Relaxed structures: P4/mmm NbRu(110) on I41/amd TiO2(101)

4 cells of NbRu(110) on 3 of TiO2(101), with [1-1-1] along [1-1-1]; the film is strained by +4.5% and −4.8% in the plane and +0.7% along its normal. The learned potential PET-MAD placed the film on the substrate, for up to three pairs of terminations. DFT then relaxed up to 6 Å on each side of the interface, with the rest of the substrate held and the rest of the film rigid, and the same atoms of each slab alone.

The strained slab of P4/mmm NbRu(110) alone (24 Nb and 24 Ru atoms), relaxed in r2SCAN+rVV10:
48
Lattice="1.8927 5.1208 0 -9.4633 5.1208 0 0 0 25.6" pbc="T T F"
Nb 0.62 5.627 7.334
Nb -4.111 8.188 7.334
Nb -2.505 3.957 7.366
Nb -7.237 6.517 7.366
Ru -0.012 2.941 7.523
Ru -4.743 5.5 7.523
Ru -1.842 6.629 7.53
Ru -6.573 9.19 7.53
Ru -3.956 3.563 9.544
Ru -1.156 4.648 9.545
Ru -8.688 6.123 9.544
Ru -5.888 7.208 9.545
Nb -1.753 1.921 9.553
Nb -6.485 4.482 9.554
Nb -3.36 6.238 9.569
Nb -8.092 8.798 9.569
Ru 0.008 2.83 11.734
Nb -2.469 3.837 11.661
Ru -4.724 5.391 11.734
Nb -7.2 6.398 11.661
Ru -1.797 6.518 11.73
Ru -6.529 9.078 11.73
Nb 0.704 5.513 11.765
Nb -4.028 8.074 11.765
Nb -1.817 2.097 13.882
Ru -4.148 3.389 13.922
Nb -6.549 4.657 13.882
Ru -0.836 4.669 13.922
Ru -8.88 5.949 13.922
Nb -3.236 5.937 13.882
Ru -5.567 7.23 13.922
Nb -7.968 8.498 13.882
Ru -0.303 2.676 16.091
Nb -2.534 4.015 16.103
Ru -5.034 5.236 16.091
Nb 0.779 5.295 16.103
Ru -1.722 6.516 16.091
Nb -7.265 6.575 16.103
Nb -3.953 7.856 16.103
Ru -6.454 9.077 16.091
Ru -3.861 3.499 18.136
Ru -0.549 4.779 18.136
Ru -8.593 6.059 18.136
Ru -5.281 7.339 18.136
Nb -1.638 2.163 18.355
Nb -6.369 4.723 18.355
Nb -3.057 6.004 18.355
Nb -7.789 8.564 18.355
